Relaxed point defects in CaGa2O4 (Pnma)

Each is one defect in a periodic cell, named by the atoms that it adds and removes. Nearby atoms may have rearranged, and its site needn't be the most stable one. Unless it was free, the lattice is the bulk crystal's, which may come from another functional.

One interstitial Ca atom (Ca17Ga32O64), loosely relaxed in HSE06:
113
Lattice="-9.1143 -5.9678 0 9.1143 -5.9678 0 0 -5.9678 10.5643" pbc="T T T"
O -7.749 -6.712 0.084
O 1.058 -9.712 0.196
O 1.034 -6.712 0.201
O 1.06 -3.714 0.198
Ga 6.762 -6.726 0.57
O 3.783 -9.688 0.73
O 3.648 -6.71 0.717
O 3.783 -3.733 0.732
O -5.213 -6.712 0.774
Ga -0.741 -9.661 1.132
Ga -0.745 -6.712 1.092
Ga -0.739 -3.764 1.131
Ga 4.972 -8.256 1.161
Ga -3.896 -8.192 1.161
Ga -3.894 -5.23 1.161
Ga 4.976 -5.161 1.17
Ca 2.349 -11.127 1.642
Ca -6.769 -8.263 1.642
Ca 2.116 -8.195 1.643
Ca 2.118 -5.229 1.642
Ca -0.099 -12.674 1.663
O -2.702 -9.689 1.68
O -2.658 -6.712 1.697
O -2.698 -3.739 1.682
O -0.227 -8.147 2.297
O 6.978 -6.693 2.342
O -0.225 -5.276 2.296
O 0.018 -10.779 2.462
O 0.006 -2.636 2.461
O -4.763 -8.217 2.972
O 4.322 -8.186 2.976
O -4.763 -5.206 2.972
O 4.32 -5.238 2.977
O -7.226 -6.711 3.499
Ca -2.304 -8.196 3.647
O 1.885 -6.712 3.593
Ca -2.303 -5.225 3.648
O 1.966 -9.625 3.684
O 1.963 -3.794 3.681
Ca -2.238 -11.133 3.792
Ca 6.871 -8.252 3.773
Ga 0.625 -8.185 4.135
Ga -5.268 -6.712 4.143
Ga 0.625 -5.238 4.133
Ga 0.71 -11.098 4.194
Ga -5.257 -9.716 4.179
Ga 3.859 -9.674 4.179
Ga -8.41 -8.292 4.193
Ga 3.854 -6.713 4.176
O -0.59 -12.679 4.549
O -0.711 -6.711 4.535
O -0.7 -9.61 4.619
O -0.702 -3.81 4.617
O -3.474 -9.67 5.037
O 5.642 -9.716 5.038
O -3.465 -6.711 5.013
O 5.68 -6.712 5.081
O -5.574 -11.211 5.513
O 3.49 -11.2 5.477
O -5.625 -8.191 5.477
O 3.542 -8.182 5.516
O 0.79 -14.201 6.097
O 0.792 -11.159 6.097
O 0.806 -8.17 6.083
O 0.805 -5.253 6.082
Ga 5.294 -11.177 6.335
Ga -3.821 -8.214 6.336
Ga -3.789 -11.202 6.396
Ga 5.329 -8.191 6.396
Ga -0.496 -6.711 6.434
Ga -0.562 -12.68 6.471
Ga -0.573 -9.668 6.511
Ga 8.539 -9.723 6.509
Ca 2.368 -12.68 6.907
Ca -6.736 -9.711 6.884
Ca 2.381 -9.681 6.886
O -1.858 -8.201 6.95
Ca 2.413 -6.712 6.919
O -1.858 -5.224 6.948
O -1.841 -14.177 6.977
O -1.841 -11.183 6.973
O 4.783 -12.678 7.508
O -4.308 -9.707 7.518
O 4.811 -9.689 7.524
O -4.283 -12.681 7.593
O 0.198 -15.705 8.304
O 0.212 -12.679 8.274
O 0.201 -9.656 8.305
O 0.197 -6.712 8.295
Ca -2.249 -6.711 8.587
O 2.649 -14.176 8.81
O -6.389 -11.175 8.815
O 2.654 -11.185 8.813
O 2.726 -8.218 8.816
Ca -2.208 -12.68 8.921
Ca -2.223 -9.681 8.963
Ca 6.893 -9.712 8.966
Ga -5.163 -9.708 9.325
Ga 3.953 -9.686 9.329
Ga 0.739 -14.182 9.437
Ga -5.148 -12.68 9.396
Ga 3.924 -12.681 9.363
Ga 0.739 -11.179 9.439
Ga -8.345 -11.217 9.475
Ga 0.77 -8.176 9.476
O 5.209 -11.153 9.701
O -3.915 -8.244 9.68
O -3.806 -14.183 9.793
O -3.806 -11.177 9.793
O -1.081 -14.186 10.332
O -1.081 -11.175 10.332
O 7.986 -11.263 10.419
O -1.12 -8.136 10.415

One interstitial Ga atom (Ca16Ga33O64, charge +3), loosely relaxed in r2SCAN:
113
Lattice="-9.1143 -5.9678 0 9.1143 -5.9678 0 0 -5.9678 10.5643" pbc="T T T"
Ga -2.469 -6.713 0.129
O 1.019 -9.641 0.204
O -8.076 -6.713 0.206
O 1.226 -6.712 0.177
O 1.02 -3.785 0.204
O 3.784 -9.714 0.697
O 3.859 -6.714 0.746
O 3.784 -3.712 0.698
O -5.343 -6.714 0.785
Ga -0.772 -9.709 1.109
Ga 8.35 -6.715 1.089
Ga -0.771 -3.719 1.11
Ga 5.191 -8.181 1.16
Ga 5.19 -5.247 1.158
Ga -4.162 -8.312 1.313
Ga -0.273 -6.714 1.258
Ga -4.164 -5.114 1.312
Ca 2.117 -11.194 1.62
Ca -6.997 -8.201 1.621
O -2.72 -9.67 1.693
Ca 2.304 -8.241 1.651
O 6.442 -6.713 1.688
Ca 2.304 -5.186 1.651
O -2.719 -3.758 1.693
O -2.848 -6.713 1.884
O -0.243 -11.18 2.26
O -0.196 -8.233 2.296
O -0.196 -5.195 2.297
O -0.243 -2.248 2.261
O -4.889 -8.22 3.034
O 4.329 -8.221 2.964
O -4.889 -5.208 3.034
O 4.329 -5.206 2.964
O 1.868 -6.714 3.536
O 1.852 -12.683 3.571
O 1.866 -9.69 3.575
O 1.865 -3.739 3.575
Ca -2.341 -11.187 3.654
Ca -2.334 -8.21 3.697
Ca 6.773 -8.21 3.654
Ca -2.333 -5.219 3.697
Ga 0.598 -11.176 4.073
Ga -8.516 -8.221 4.073
Ga 0.626 -8.212 4.126
Ga 3.81 -6.714 4.139
Ga 0.626 -5.217 4.127
Ga -5.332 -9.703 4.194
Ga 3.783 -9.693 4.194
Ga -5.343 -6.715 4.214
O -0.725 -12.683 4.441
O -0.726 -9.689 4.488
O -0.715 -6.715 4.502
O -0.727 -3.741 4.49
O -3.507 -9.692 5.043
O 5.608 -9.704 5.042
O -3.5 -6.714 5.045
O 5.606 -6.714 5.026
O -5.655 -11.194 5.487
O 3.487 -11.182 5.544
O -5.628 -8.213 5.545
O 3.459 -8.201 5.486
O 0.772 -14.181 6.015
O 0.772 -11.183 6.014
O 0.748 -8.204 6.057
O 0.747 -5.224 6.059
Ga -0.451 -12.683 6.312
Ga -3.853 -11.171 6.313
Ga 5.26 -8.224 6.31
Ga 5.307 -11.191 6.386
Ga -0.585 -9.678 6.419
Ga 8.529 -9.719 6.422
Ga -3.807 -8.203 6.386
Ga -0.592 -6.715 6.453
O -1.843 -14.205 6.82
O -1.842 -11.159 6.82
Ca 2.385 -12.682 6.911
Ca -6.782 -9.702 6.896
Ca 2.333 -9.694 6.895
Ca 2.341 -6.714 6.915
O -1.865 -8.208 6.968
O -1.865 -5.221 6.968
O -4.341 -12.683 7.544
O 4.811 -12.681 7.581
O -4.29 -9.74 7.599
O 4.825 -9.655 7.599
O 0.229 -12.681 8.241
O 0.203 -15.642 8.273
Ca -2.186 -12.682 8.296
O 0.203 -9.72 8.271
O 0.241 -6.714 8.274
O 2.693 -14.163 8.83
O 2.693 -11.199 8.829
O -6.392 -11.175 8.892
Ca -2.208 -9.7 8.905
Ca 6.905 -9.695 8.905
O 2.723 -8.221 8.891
Ca -2.211 -6.714 8.907
Ga 3.928 -9.753 9.342
Ga -5.187 -9.641 9.341
Ga 0.783 -14.17 9.408
Ga -5.184 -12.682 9.397
Ga 3.983 -12.681 9.374
Ga -8.393 -11.181 9.447
Ga 0.783 -11.192 9.407
Ga 0.724 -8.214 9.447
O 5.303 -11.158 9.785
O -3.812 -8.237 9.786
O -3.656 -14.006 9.903
O -3.658 -11.356 9.903
O 8.017 -11.162 10.324
O -1.096 -8.235 10.324
O -1.106 -14.019 10.381
O -1.106 -11.344 10.38

One interstitial Ga atom (Ca16Ga33O64, charge +1), loosely relaxed in r2SCAN:
113
Lattice="-9.1143 -5.9678 0 9.1143 -5.9678 0 0 -5.9678 10.5643" pbc="T T T"
O 1.108 -9.681 0.198
O -8.074 -6.724 0.191
O 1.109 -6.734 0.198
O 1.04 -3.723 0.19
O 3.838 -9.711 0.75
Ga -2.695 -8.21 0.691
O -5.448 -6.694 0.705
O 3.666 -3.758 0.705
O 3.838 -6.707 0.75
Ga 8.325 -6.729 1.056
Ga -0.791 -3.721 1.056
Ga -0.558 -9.84 1.155
Ga 5.166 -8.21 1.153
Ga -0.558 -6.577 1.154
Ga -3.92 -5.207 1.177
Ga 5.193 -5.243 1.178
Ga -4.649 -8.21 1.46
Ca 2.234 -11.193 1.641
Ca 2.266 -8.209 1.631
Ca 2.232 -5.225 1.641
O -2.414 -9.951 1.725
O 6.427 -6.743 1.681
O -2.414 -6.468 1.725
O -2.687 -3.708 1.681
Ca 1.868 -2.241 1.672
O -0.195 -8.209 2.23
O -0.105 -11.291 2.28
O -0.106 -5.127 2.281
O -0.304 -2.241 2.283
O 4.322 -8.211 2.968
O -4.792 -5.268 2.972
O 4.321 -5.187 2.973
O -5.118 -8.212 3.182
O 1.825 -12.684 3.631
O 1.879 -9.7 3.565
Ca -2.366 -8.21 3.631
Ca 6.754 -8.21 3.63
O 1.878 -6.718 3.565
O 1.825 -3.735 3.631
Ca -2.327 -11.212 3.671
Ca -2.327 -5.208 3.671
Ga 0.609 -11.2 4.107
Ga -8.56 -8.209 4.148
Ga 0.603 -8.209 4.074
Ga 0.607 -5.218 4.108
Ga 3.816 -9.7 4.155
Ga 3.815 -6.724 4.155
Ga -5.387 -9.738 4.273
Ga -5.387 -6.686 4.273
O -0.755 -12.697 4.515
O -0.735 -9.7 4.474
O -0.736 -6.719 4.475
O -0.756 -3.722 4.515
O -3.513 -9.691 5.031
O 5.615 -9.704 5.022
O -3.513 -6.73 5.031
O 5.615 -6.717 5.023
O -5.654 -11.205 5.511
O 3.461 -11.184 5.51
O 3.478 -8.211 5.485
O -5.653 -8.21 5.631
O 0.738 -11.193 6.04
O 0.739 -8.209 6.012
O 0.738 -5.226 6.041
O 0.739 -14.177 6.069
Ga -0.576 -12.687 6.432
Ga -3.814 -11.185 6.353
Ga 5.3 -11.204 6.352
Ga -0.59 -9.693 6.425
Ga 8.538 -9.701 6.432
Ga -3.823 -8.21 6.392
Ga 5.291 -8.21 6.361
Ga -0.59 -6.726 6.426
O -1.865 -14.177 6.939
O -1.859 -11.185 6.931
Ca 2.34 -9.692 6.89
O -1.867 -8.209 6.949
Ca 2.339 -6.727 6.891
O -1.859 -5.235 6.931
Ca 2.338 -12.678 6.95
Ca -6.777 -9.709 6.951
O -4.335 -12.656 7.511
O 4.78 -9.732 7.511
O 4.818 -12.669 7.577
O -4.296 -9.719 7.577
O 0.239 -9.693 8.236
O 0.239 -6.725 8.236
O 0.235 -15.659 8.276
O 0.235 -12.693 8.275
Ca -2.183 -12.632 8.782
O -6.418 -11.194 8.847
O 2.696 -11.193 8.846
Ca 6.931 -9.754 8.782
O 2.705 -8.21 8.822
O 2.711 -14.177 8.861
Ca -2.209 -9.695 8.897
Ca -2.21 -6.723 8.898
Ga -5.132 -12.692 9.332
Ga 3.984 -9.696 9.331
Ga 0.808 -14.175 9.425
Ga 3.984 -12.674 9.379
Ga -8.353 -11.218 9.425
Ga 0.761 -11.166 9.423
Ga -5.131 -9.712 9.378
Ga 0.751 -8.208 9.415
O -3.742 -14.177 9.529
O -3.801 -11.236 9.806
O 5.313 -11.15 9.806
O -3.809 -8.209 9.778
O -1.128 -14.177 10.317
O -1.036 -11.19 10.291
O 8.078 -11.196 10.292
O -1.093 -8.209 10.293

One interstitial Ga atom (Ca16Ga33O64, charge +2, atomic moments summing to 0.9 μB), loosely relaxed in r2SCAN:
113
Lattice="-9.1143 -5.9678 0 9.1143 -5.9678 0 0 -5.9678 10.5643" pbc="T T T"
O 1.119 -9.685 0.198
O -8.076 -6.718 0.198
O 1.118 -6.731 0.197
O 1.038 -3.731 0.198
O 3.831 -9.708 0.747
Ga -2.645 -8.209 0.674
O -5.43 -6.682 0.703
O 3.831 -6.71 0.748
O 3.683 -3.767 0.704
Ga -0.543 -9.829 1.143
Ga 8.32 -6.724 1.056
Ga -0.544 -6.59 1.144
Ga -0.795 -3.725 1.056
Ga 5.162 -8.21 1.155
Ga 5.162 -5.266 1.17
Ga -3.952 -5.183 1.171
Ga -4.719 -8.208 1.401
Ca 2.223 -11.192 1.65
Ca 2.271 -8.208 1.632
Ca 2.223 -5.226 1.65
O -2.5 -9.831 1.703
O 6.424 -6.721 1.683
O -2.5 -6.587 1.702
O -2.69 -3.729 1.683
Ca 1.839 -2.241 1.679
O -0.218 -8.21 2.225
O -0.152 -11.27 2.286
O -0.153 -5.148 2.286
O -0.318 -2.24 2.286
O 4.328 -8.211 2.967
O -4.79 -5.264 2.97
O 4.324 -5.19 2.97
O -4.963 -8.211 3.156
O 1.84 -12.693 3.612
O 1.874 -9.701 3.559
Ca 6.758 -8.209 3.639
O 1.872 -6.717 3.56
O 1.839 -3.726 3.612
Ca -2.331 -11.207 3.667
Ca -2.36 -8.21 3.693
Ca -2.33 -5.213 3.667
Ga 0.608 -11.201 4.112
Ga 0.609 -8.21 4.084
Ga 0.607 -5.217 4.112
Ga 3.818 -9.699 4.158
Ga -8.557 -8.209 4.154
Ga 3.817 -6.723 4.158
Ga -5.366 -9.733 4.257
Ga -5.367 -6.691 4.257
O -0.747 -12.692 4.512
O -0.732 -9.7 4.475
O -0.732 -6.72 4.476
O -0.748 -3.727 4.513
O -3.507 -9.703 5.044
O 5.622 -9.708 5.028
O -3.507 -6.719 5.043
O 5.621 -6.714 5.028
O -5.643 -11.205 5.506
O 3.471 -11.185 5.506
O 3.485 -8.21 5.484
O -5.645 -8.211 5.594
O 0.744 -11.192 6.039
O 0.742 -8.209 6.019
O 0.743 -5.228 6.04
O 0.744 -14.177 6.069
Ga -0.57 -12.685 6.432
Ga -3.809 -11.19 6.361
Ga 5.305 -11.2 6.361
Ga -0.587 -9.694 6.427
Ga 8.545 -9.703 6.432
Ga -3.821 -8.21 6.398
Ga 5.299 -8.212 6.351
Ga -0.587 -6.726 6.43
O -1.86 -14.178 6.947
Ca 2.341 -12.677 6.938
O -1.854 -11.186 6.936
Ca -6.773 -9.711 6.938
Ca 2.339 -9.693 6.88
O -1.864 -8.21 6.949
Ca 2.338 -6.727 6.88
O -1.854 -5.234 6.936
O -4.314 -12.678 7.534
O 4.8 -9.712 7.534
O 4.815 -12.67 7.577
O -4.3 -9.719 7.576
O 0.239 -9.694 8.244
O 0.239 -6.723 8.246
O 0.236 -15.664 8.276
O 0.236 -12.69 8.275
Ca -2.181 -12.618 8.771
O -6.419 -11.192 8.841
O 2.696 -11.194 8.84
Ca 6.933 -9.768 8.771
O 2.721 -8.21 8.843
O 2.707 -14.177 8.854
Ca -2.211 -9.696 8.897
Ca -2.211 -6.723 8.897
Ga -5.15 -12.661 9.316
Ga 3.966 -9.725 9.318
Ga 0.81 -14.177 9.417
Ga 3.979 -12.683 9.373
Ga -8.353 -11.213 9.424
Ga 0.761 -11.171 9.421
Ga -5.136 -9.702 9.373
Ga 0.748 -8.209 9.416
O -3.749 -14.177 9.658
O -3.805 -11.234 9.807
O 5.31 -11.152 9.807
O -3.808 -8.209 9.783
O -1.108 -14.178 10.292
O -1.047 -11.211 10.312
O 8.066 -11.176 10.311
O -1.092 -8.209 10.302

One interstitial Ga atom (Ca16Ga33O64, charge +3), relaxed in HSE06:
113
Lattice="-9.1143 -5.9678 0 9.1143 -5.9678 0 0 -5.9678 10.5643" pbc="T T T"
Ga -2.47 -6.713 0.132
O 1.017 -9.639 0.201
O -8.082 -6.713 0.203
O 1.24 -6.714 0.178
O 1.016 -3.788 0.2
O 3.784 -9.721 0.692
O 3.866 -6.714 0.744
O 3.784 -3.708 0.692
O -5.349 -6.714 0.784
Ga -0.768 -9.711 1.112
Ga 8.35 -6.713 1.087
Ga -0.768 -3.716 1.112
Ga 5.201 -8.181 1.16
Ga 5.2 -5.247 1.16
Ga -4.161 -8.315 1.312
Ga -0.25 -6.714 1.259
Ga -4.162 -5.114 1.313
Ca 2.115 -11.198 1.61
Ca -7 -8.198 1.61
Ca 2.31 -8.241 1.648
Ca 2.31 -5.187 1.648
O -2.716 -9.676 1.697
O 6.445 -6.714 1.682
O -2.716 -3.752 1.697
O -2.846 -6.714 1.883
O -0.242 -11.181 2.258
O -0.187 -8.232 2.294
O -0.188 -5.195 2.293
O -0.242 -2.246 2.258
O -4.89 -8.225 3.033
O 4.328 -8.221 2.961
O -4.89 -5.205 3.034
O 4.328 -5.208 2.961
O 1.87 -6.714 3.543
O 1.851 -12.681 3.567
O 1.864 -9.689 3.574
O 1.864 -3.738 3.575
Ca -2.341 -11.185 3.661
Ca -2.333 -8.207 3.697
Ca 6.773 -8.21 3.661
Ca -2.334 -5.221 3.697
Ga 0.601 -11.174 4.07
Ga -8.514 -8.221 4.07
Ga 0.627 -8.211 4.13
Ga 3.812 -6.715 4.136
Ga 0.627 -5.216 4.129
Ga -5.332 -9.704 4.193
Ga 3.782 -9.693 4.193
Ga -5.343 -6.715 4.21
O -0.724 -12.681 4.442
O -0.726 -9.687 4.492
O -0.715 -6.714 4.505
O -0.726 -3.74 4.492
O -3.509 -9.692 5.046
O 5.605 -9.703 5.046
O -3.503 -6.714 5.045
O 5.602 -6.714 5.024
O -5.656 -11.193 5.486
O 3.488 -11.184 5.544
O -5.626 -8.213 5.544
O 3.458 -8.203 5.486
O 0.77 -14.176 6.008
O 0.77 -11.188 6.008
O 0.743 -8.207 6.057
O 0.743 -5.221 6.057
Ga -0.448 -12.682 6.307
Ga -3.861 -11.17 6.315
Ga 5.253 -8.225 6.315
Ga 5.304 -11.193 6.387
Ga -0.596 -9.681 6.422
Ga 8.518 -9.716 6.422
Ga -3.81 -8.203 6.387
Ga -0.597 -6.714 6.451
O -1.844 -14.203 6.826
O -1.844 -11.161 6.826
Ca 2.387 -12.682 6.905
Ca -6.786 -9.7 6.888
Ca 2.328 -9.696 6.887
Ca 2.343 -6.714 6.911
O -1.868 -8.206 6.967
O -1.868 -5.222 6.968
O -4.336 -12.681 7.542
O 4.81 -12.682 7.582
O -4.296 -9.736 7.602
O 4.818 -9.659 7.603
O 0.237 -12.682 8.244
O 0.206 -15.641 8.273
Ca -2.187 -12.682 8.299
O 0.206 -9.723 8.273
O 0.241 -6.714 8.273
O 2.695 -14.159 8.83
O 2.694 -11.205 8.83
O -6.388 -11.177 8.894
Ca -2.214 -9.706 8.917
Ca 6.9 -9.689 8.917
O 2.725 -8.219 8.894
Ca -2.212 -6.714 8.908
Ga 3.913 -9.761 9.339
Ga -5.201 -9.635 9.339
Ga 0.787 -14.17 9.404
Ga -5.177 -12.681 9.402
Ga 3.987 -12.681 9.377
Ga -8.399 -11.182 9.441
Ga 0.787 -11.194 9.404
Ga 0.715 -8.214 9.441
O 5.299 -11.157 9.792
O -3.815 -8.238 9.791
O -3.654 -14.003 9.91
O -3.654 -11.36 9.91
O 8.018 -11.159 10.321
O -1.097 -8.236 10.321
O -1.1 -14.012 10.387
O -1.101 -11.35 10.386

One interstitial Ga atom (Ca16Ga33O64, charge +2, atomic moments summing to 0.9 μB), relaxed in HSE06:
113
Lattice="-9.1143 -5.9678 0 9.1143 -5.9678 0 0 -5.9678 10.5643" pbc="T T T"
O 1.113 -9.686 0.2
O -8.082 -6.72 0.196
O 1.112 -6.734 0.201
O 1.033 -3.73 0.196
O 3.83 -9.709 0.743
Ga -2.641 -8.21 0.666
O -5.44 -6.69 0.704
O 3.83 -6.71 0.743
O 3.674 -3.761 0.705
Ga 8.316 -6.727 1.055
Ga -0.798 -3.724 1.055
Ga -0.543 -9.832 1.151
Ga 5.162 -8.21 1.154
Ga -0.543 -6.586 1.152
Ga 5.167 -5.27 1.169
Ga -3.947 -5.181 1.169
Ga -4.72 -8.209 1.409
Ca 2.227 -11.195 1.642
Ca 2.268 -8.21 1.63
Ca 2.228 -5.224 1.642
O -2.492 -9.827 1.698
O 6.42 -6.721 1.679
O -2.492 -6.591 1.698
O -2.694 -3.73 1.678
Ca 1.817 -2.241 1.674
O -0.211 -8.209 2.225
O -0.149 -11.274 2.287
O -0.149 -5.144 2.288
O -0.321 -2.241 2.283
O 4.328 -8.209 2.964
O -4.787 -5.264 2.965
O 4.327 -5.186 2.966
O -4.975 -8.209 3.164
O 1.837 -12.694 3.613
O 1.876 -9.704 3.56
Ca 6.758 -8.209 3.64
O 1.876 -6.716 3.56
O 1.837 -3.725 3.613
Ca -2.329 -11.204 3.67
Ca -2.351 -8.209 3.7
Ca -2.329 -5.215 3.67
Ga 0.612 -11.202 4.114
Ga 0.611 -8.21 4.082
Ga 0.612 -5.217 4.114
Ga 3.821 -9.697 4.152
Ga -8.558 -8.21 4.161
Ga 3.821 -6.722 4.152
Ga -5.366 -9.732 4.26
Ga -5.366 -6.687 4.261
O -0.747 -12.694 4.516
O -0.73 -9.701 4.481
O -0.73 -6.719 4.481
O -0.747 -3.725 4.516
O -3.506 -9.7 5.045
O 5.619 -9.706 5.025
O -3.506 -6.719 5.045
O 5.62 -6.711 5.025
O -5.642 -11.204 5.504
O 3.472 -11.183 5.504
O 3.487 -8.209 5.482
O -5.644 -8.209 5.6
O 0.742 -11.195 6.038
O 0.741 -8.21 6.015
O 0.742 -5.226 6.038
O 0.743 -14.178 6.069
Ga -0.573 -12.687 6.432
Ga -3.81 -11.188 6.36
Ga 5.304 -11.198 6.36
Ga -0.589 -9.695 6.429
Ga 8.541 -9.703 6.432
Ga -3.824 -8.209 6.401
Ga 5.297 -8.209 6.352
Ga -0.589 -6.726 6.429
O -1.861 -14.178 6.943
Ca 2.342 -12.678 6.936
O -1.853 -11.187 6.938
Ca -6.773 -9.71 6.936
Ca 2.338 -9.694 6.874
Ca 2.339 -6.726 6.874
O -1.854 -5.233 6.938
O -1.864 -8.211 6.95
O -4.315 -12.674 7.532
O 4.799 -9.712 7.532
O 4.816 -12.668 7.579
O -4.298 -9.718 7.579
O 0.242 -9.695 8.244
O 0.242 -6.725 8.244
O 0.242 -15.662 8.277
O 0.242 -12.693 8.277
Ca -2.179 -12.624 8.772
O -6.42 -11.191 8.846
O 2.695 -11.196 8.846
Ca 6.935 -9.762 8.772
O 2.723 -8.21 8.837
O 2.715 -14.177 8.855
Ca -2.211 -9.695 8.901
Ca -2.211 -6.724 8.901
Ga -5.153 -12.664 9.318
Ga 3.961 -9.722 9.318
Ga 0.823 -14.178 9.414
Ga 3.979 -12.682 9.374
Ga -8.359 -11.217 9.421
Ga 0.755 -11.171 9.421
Ga -5.135 -9.704 9.374
Ga 0.746 -8.21 9.412
O -3.745 -14.177 9.656
O -3.81 -11.24 9.814
O 5.305 -11.146 9.814
O -3.808 -8.209 9.787
O -1.103 -14.177 10.285
O -1.046 -11.204 10.31
O 8.067 -11.183 10.309
O -1.093 -8.209 10.298

One interstitial Ga atom (Ca16Ga33O64, charge +1), loosely relaxed in HSE06:
113
Lattice="-9.1143 -5.9678 0 9.1143 -5.9678 0 0 -5.9678 10.5643" pbc="T T T"
O 1.102 -9.683 0.202
O -8.078 -6.729 0.186
O 1.102 -6.737 0.202
O 1.036 -3.722 0.187
O 3.839 -9.71 0.746
Ga -2.694 -8.209 0.696
O -5.454 -6.697 0.703
O 3.839 -6.709 0.746
O 3.662 -3.753 0.704
Ga 8.325 -6.73 1.055
Ga -0.789 -3.72 1.055
Ga -0.555 -9.845 1.161
Ga 5.168 -8.21 1.151
Ga -0.556 -6.574 1.161
Ga -3.914 -5.203 1.176
Ga 5.199 -5.248 1.176
Ga -4.659 -8.209 1.466
Ca 2.24 -11.199 1.633
Ca 2.268 -8.21 1.628
Ca 2.24 -5.22 1.633
O -2.41 -9.957 1.728
O 6.426 -6.745 1.678
O -2.41 -6.462 1.728
O -2.688 -3.706 1.678
Ca 1.855 -2.241 1.667
O -0.197 -8.21 2.235
O -0.097 -11.293 2.279
O -0.097 -5.125 2.279
O -0.303 -2.241 2.28
O 4.323 -8.209 2.966
O -4.79 -5.266 2.969
O 4.325 -5.185 2.969
O -5.131 -8.209 3.181
O 1.821 -12.685 3.638
O 1.881 -9.701 3.564
Ca -2.358 -8.209 3.648
Ca 6.755 -8.209 3.633
O 1.881 -6.718 3.565
O 1.821 -3.734 3.638
Ca -2.325 -11.211 3.677
Ca -2.325 -5.208 3.677
Ga 0.614 -11.203 4.109
Ga 3.819 -9.697 4.149
Ga 0.608 -8.21 4.075
Ga 3.819 -6.721 4.149
Ga 0.614 -5.216 4.109
Ga -8.56 -8.209 4.153
Ga -5.386 -9.732 4.268
Ga -5.386 -6.687 4.269
O -0.756 -12.698 4.518
O -0.733 -9.702 4.479
O -0.732 -6.717 4.478
O -0.756 -3.721 4.518
O -3.515 -9.689 5.033
O 5.612 -9.705 5.02
O -3.515 -6.729 5.034
O 5.613 -6.713 5.02
O -5.651 -11.198 5.506
O 3.464 -11.188 5.506
O 3.481 -8.209 5.482
O -5.651 -8.209 5.638
O 0.737 -11.196 6.038
O 0.739 -8.21 6.008
O 0.737 -5.224 6.038
O 0.737 -14.178 6.069
Ga -0.578 -12.688 6.431
Ga -3.817 -11.184 6.356
Ga 5.298 -11.202 6.356
Ga -0.589 -9.695 6.424
Ga 8.536 -9.701 6.431
Ga -3.826 -8.209 6.397
Ga 5.286 -8.209 6.361
Ga -0.59 -6.727 6.424
O -1.866 -14.178 6.937
O -1.858 -11.187 6.931
Ca -6.779 -9.708 6.95
Ca 2.341 -9.695 6.882
O -1.865 -8.211 6.947
Ca 2.341 -6.725 6.882
O -1.858 -5.234 6.931
Ca 2.335 -12.679 6.95
O -4.334 -12.655 7.509
O 4.78 -9.73 7.509
O 4.821 -12.667 7.58
O -4.293 -9.719 7.58
O 0.242 -9.694 8.233
O 0.242 -6.727 8.233
O 0.234 -15.659 8.279
O 0.234 -12.697 8.279
Ca -2.186 -12.63 8.778
O -6.418 -11.191 8.847
O 2.696 -11.196 8.847
Ca 6.929 -9.757 8.778
O 2.707 -8.209 8.817
O 2.709 -14.177 8.864
Ca -2.209 -9.694 8.9
Ca -2.209 -6.725 8.9
Ga -5.134 -12.692 9.333
Ga 3.98 -9.695 9.333
Ga 0.809 -14.178 9.428
Ga 3.982 -12.674 9.381
Ga -8.357 -11.222 9.421
Ga 0.757 -11.166 9.422
Ga -5.132 -9.713 9.38
Ga 0.75 -8.21 9.41
O -3.745 -14.177 9.533
O -3.803 -11.239 9.813
O 5.311 -11.148 9.812
O -3.809 -8.209 9.78
O -1.14 -14.177 10.318
O -1.034 -11.185 10.289
O 8.08 -11.202 10.289
O -1.091 -8.21 10.291
